Relaxed structures from a DFT study of the aqueous half-reaction [CrO2F3(OH)]²⁻ + 3 H⁺ + 3 e⁻ ⇌ [CrF3(OH)2(H2O)]²⁻

They can include metastable forms and fragments. Learned potentials proposed many of the starting structures.

A dissolved species (1 Cr, 3 F, 1 H and 3 O atoms, charge -2, singlet), relaxed in B3LYP-D4 in a continuum of water:
8
pbc="F F F"
Cr -0.382 -0.117 0.166
F 0.262 1.757 0.559
F 1.644 -0.441 0.322
F -0.379 -0.141 2.053
O 0.158 0.213 -1.584
O -0.566 -1.696 0.115
O -1.838 0.454 -0.072
H 1.101 -0.029 -1.559

A dissolved species with 12 outer waters (1 Cr, 3 F, 25 H and 15 O atoms, charge -2, singlet), relaxed in B3LYP-D4 in a continuum of water:
44
pbc="F F F"
Cr -0.239 -0.428 -0.373
F -1.319 1.265 0.15
F 1.046 0.564 0.912
F -0.973 -0.995 1.288
O 0.488 0.684 -1.654
O 0.789 -1.618 -0.431
O -1.456 -0.92 -1.236
H 0.94 1.475 -1.267
O -2.946 2.044 -1.775
H -2.403 1.842 -2.569
H -2.353 1.787 -1.025
O -0.925 2.755 2.261
H -1.754 3.24 2.386
H -1.061 2.219 1.434
O 2.414 -0.59 -3.095
H 1.704 -0.119 -2.589
H 2.84 0.102 -3.623
O -4.906 0.13 -1.675
H -5.749 0.601 -1.738
H -4.217 0.841 -1.722
O 4.1 -1.675 -1.177
H 3.512 -1.256 -1.85
H 3.834 -1.277 -0.314
O -3.079 -0.291 4.998
H -2.24 -0.052 4.528
H -2.819 -0.399 5.925
O 3.34 -0.651 1.281
H 3.939 0.029 1.624
H 2.469 -0.19 1.161
O -0.777 0.35 3.649
H -0.833 1.271 3.302
H -0.775 -0.187 2.828
O -1.739 -3.592 1.515
H -1.467 -2.652 1.444
H -2.162 -3.656 2.384
O 1.7 2.767 -0.293
H 1.555 2.044 0.366
H 2.657 2.782 -0.445
O 3.377 -4.316 -1.099
H 4.179 -4.815 -1.308
H 3.657 -3.366 -1.129
O -1.133 1.244 -3.757
H -0.496 1.053 -3.024
H -0.719 1.956 -4.266

A dissolved species with 12 outer waters (1 Cr, 3 F, 25 H and 15 O atoms, charge -2, singlet), relaxed in B3LYP-D4 in a continuum of water:
44
pbc="F F F"
Cr 0.378 0.692 1.086
F 0.547 2.879 0.565
F 2.253 1.071 1.643
F 0.065 1.453 2.765
O 1.132 0.494 -0.533
O 0.4 -0.825 1.598
O -1.091 0.918 0.589
H 1.994 -0.014 -0.517
O 3.27 -1.111 -0.676
H 2.844 -1.675 -1.366
H 3.183 -1.641 0.147
O 1.8 -2.652 -2.438
H 1.564 -2.141 -3.227
H 0.987 -2.635 -1.869
O -1.383 3.407 -1.144
H -0.683 3.228 -0.46
H -2.218 3.072 -0.751
O 2.687 -2.48 1.705
H 1.807 -2.052 1.743
H 2.513 -3.433 1.685
O -0.516 1.189 -2.581
H 0.168 0.909 -1.928
H -0.888 2.007 -2.171
O -2.353 -1.626 2.049
H -1.406 -1.424 1.916
H -2.556 -1.27 2.928
O 3.656 -0.35 3.362
H 3.501 -1.238 2.99
H 3.129 0.228 2.756
O -2.149 -0.974 -2.053
H -2.777 -0.717 -1.341
H -1.63 -0.157 -2.258
O -0.368 -2.596 -0.775
H -1.024 -1.999 -1.223
H -0.087 -2.105 0.015
O -3.788 2.418 -0.055
H -4.572 2.656 -0.573
H -3.815 1.435 0.01
O 2.591 3.355 -0.956
H 2.851 2.494 -1.314
H 1.815 3.146 -0.364
O -3.819 -0.36 0.098
H -4.691 -0.782 0.088
H -3.32 -0.795 0.836

A dissolved species (1 Cr, 3 F, 4 H and 3 O atoms, charge -2, quartet), relaxed in B3LYP-D4 in a continuum of water:
11
pbc="F F F"
Cr 0.175 0.016 0.391
F 0.329 1.909 0.879
F -1.701 0.257 -0.006
F 2.066 -0.225 0.69
O 0.659 0.792 -1.587
O 0.104 -1.775 -0.416
O -0.222 -0.563 2.201
H -0.821 -2.006 -0.584
H -1.184 -0.599 2.307
H 0.501 1.751 -1.577
H 0.093 0.444 -2.296

A dissolved species (1 Cr, 3 F, 2 H and 2 O atoms, charge -2, quartet), relaxed in B3LYP-D4 in a continuum of water:
8
pbc="F F F"
Cr 0.389 -0.104 -0.243
F 1.966 -1.122 0.251
F 0.322 -1.055 -1.907
F 0.682 1.046 1.264
O -0.915 -1.183 0.618
O -0.64 1.307 -1.082
H -0.802 2.018 -0.445
H -1.003 -0.908 1.544

A dissolved species (1 Cr, 3 F, 4 H and 3 O atoms, charge -2, quartet), relaxed in B3LYP-D4 in a continuum of water:
11
pbc="F F F"
Cr 0.059 -0.442 -0.46
F -1.64 -0.379 -1.412
F 0.997 -0.894 -2.065
F -0.227 -2.314 -0.002
O 1.676 -0.459 0.659
O 0.276 1.494 -0.716
O -1.091 0.012 1.311
H -0.365 1.793 -1.378
H -0.571 -0.187 2.108
H 2.114 0.403 0.615
H -1.228 0.974 1.341

A dissolved species (1 Cr, 3 F, 4 H and 3 O atoms, charge -2, quartet), relaxed in B3LYP-D4 in a continuum of water:
11
pbc="F F F"
Cr -0.439 -0.191 -0.314
F -1.37 -1.463 -1.398
F -2.024 0.133 0.773
F -0.896 1.265 -1.528
O 0.166 -1.531 0.99
O 0.509 1.323 0.901
O 1.274 -0.418 -1.249
H 1.254 0.108 -2.061
H -0.566 -1.717 1.596
H 1.375 1.536 0.515
H 0.716 0.955 1.776

A dissolved species (1 Cr, 3 F, 4 H and 3 O atoms, charge -2, quartet), relaxed in B3LYP-D4 in a continuum of water:
11
pbc="F F F"
Cr -0.088 0.176 -0.441
F -1.482 0.668 0.817
F -1.432 -0.277 -1.777
F 1.304 -0.582 -1.552
O 1.26 0.493 0.951
O -0.392 -1.844 0.337
O 0.07 1.958 -1.194
H 0.818 0.876 1.723
H -1.153 -1.807 0.94
H 0.354 -2.113 0.898
H 0.74 2.453 -0.702

A dissolved species (1 Cr, 3 F, 2 H and 2 O atoms, charge -2, quartet), relaxed in B3LYP-D4 in a continuum of water:
8
pbc="F F F"
Cr 0.008 0.139 -0.165
F -0.168 1.346 -1.643
F 1.872 0.22 -0.066
F -0.191 -1.087 1.298
O -0.512 1.605 1.018
O -0.249 -1.335 -1.422
H -0.223 -2.182 -0.953
H -0.536 1.293 1.934

A dissolved species (1 Cr, 3 F, 4 H and 3 O atoms, charge -2, quartet), relaxed in B3LYP-D4 in a continuum of water:
11
pbc="F F F"
Cr -0.566 -0.143 -0.27
F -1.445 -1.34 -1.475
F -2.213 0.175 0.723
F -0.916 1.389 -1.425
O -0.106 -1.546 1.027
O 0.345 1.274 1.083
O 1.191 -0.375 -1.122
H 1.212 0.156 -1.931
H 0.726 -1.969 0.771
H 1.194 1.577 0.721
H 0.579 0.801 1.899

A dissolved species with 12 outer waters (1 Cr, 3 F, 28 H and 15 O atoms, charge -2, quartet), relaxed in B3LYP-D4 in a continuum of water:
47
pbc="F F F"
Cr 0.125 0.538 0.12
F 0.506 2.039 1.329
F -1.693 1.196 -0.09
F 1.986 -0.026 0.213
O 0.744 1.801 -1.44
O -0.212 -0.895 -1.169
O -0.406 -0.58 1.625
H -1.164 -1.047 -1.283
H -0.623 -0.021 2.39
H 0.262 2.652 -1.601
H 0.806 1.318 -2.297
O -0.712 -4.429 0.721
H -0.093 -4.092 0.015
H -0.838 -5.373 0.544
O 2.852 -2.447 0.99
H 2.172 -2.668 1.67
H 2.605 -1.531 0.729
O 3.443 -0.363 -2.003
H 4.023 0.407 -2.098
H 2.934 -0.195 -1.174
O -3.316 -0.798 -0.94
H -2.839 0.016 -0.669
H -3.11 -1.422 -0.203
O -2.459 -2.277 1.232
H -1.98 -3.105 1.015
H -1.724 -1.621 1.394
O -2.595 3.648 -0.162
H -3.476 3.619 -0.564
H -2.307 2.702 -0.096
O 1.005 -0.109 -3.405
H 0.484 -0.514 -2.654
H 1.933 -0.233 -3.11
O 0.994 -3.258 -1.01
H 0.537 -2.367 -1.08
H 1.734 -3.085 -0.389
O -0.463 4.215 -1.714
H -1.335 4.114 -1.25
H -0.658 4.559 -2.598
O 0.664 -2.826 2.647
H 0.285 -1.973 2.289
H 0.192 -3.516 2.14
O -0.795 1.693 3.602
H -0.143 1.592 4.311
H -0.265 1.926 2.802
O 1.21 4.521 0.591
H 0.981 3.609 0.885
H 0.729 4.607 -0.254

A dissolved species with 12 outer waters (1 Cr, 3 F, 28 H and 15 O atoms, charge -2, quartet), relaxed in B3LYP-D4 in a continuum of water:
47
pbc="F F F"
Cr -0.716 0.261 0.108
F -0.557 1.666 1.445
F -2.623 0.125 0.544
F 1.141 0.491 -0.313
O -1.218 1.722 -1.283
O -0.961 -1.053 -1.352
O -0.268 -1.141 1.403
H -1.862 -0.973 -1.706
H -1.041 -1.702 1.564
H -1.466 2.619 -0.943
H -0.593 1.831 -2.046
O 3.272 -2.59 2.793
H 2.736 -2.755 1.972
H 3.304 -3.445 3.248
O 1.161 -0.918 3.665
H 0.593 -1.001 2.848
H 1.937 -1.488 3.474
O 3.842 1.695 1.382
H 3.035 1.713 1.957
H 4.541 2.082 1.929
O -3.776 2.398 1.272
H -4.693 2.341 0.966
H -3.367 1.532 1.025
O 2.693 -1.278 -1.449
H 2.191 -0.558 -0.988
H 2.163 -1.392 -2.264
O -0.546 -3.698 -1.03
H 0.247 -3.673 -0.46
H -0.747 -2.729 -1.149
O 0.494 1.779 -3.385
H 0.092 2.108 -4.203
H 0.58 0.799 -3.513
O -2.163 4.032 -0.215
H -2.823 3.531 0.33
H -2.691 4.537 -0.851
O 0.663 -0.943 -3.378
H 0.296 -1.474 -4.1
H -0.001 -1.015 -2.61
O 1.656 -2.843 0.625
H 2.088 -2.398 -0.141
H 0.944 -2.197 0.909
O -3.99 -0.442 -1.672
H -3.557 -0.195 -0.821
H -3.955 0.366 -2.204
O 1.599 1.713 2.951
H 0.804 1.765 2.36
H 1.543 0.794 3.306
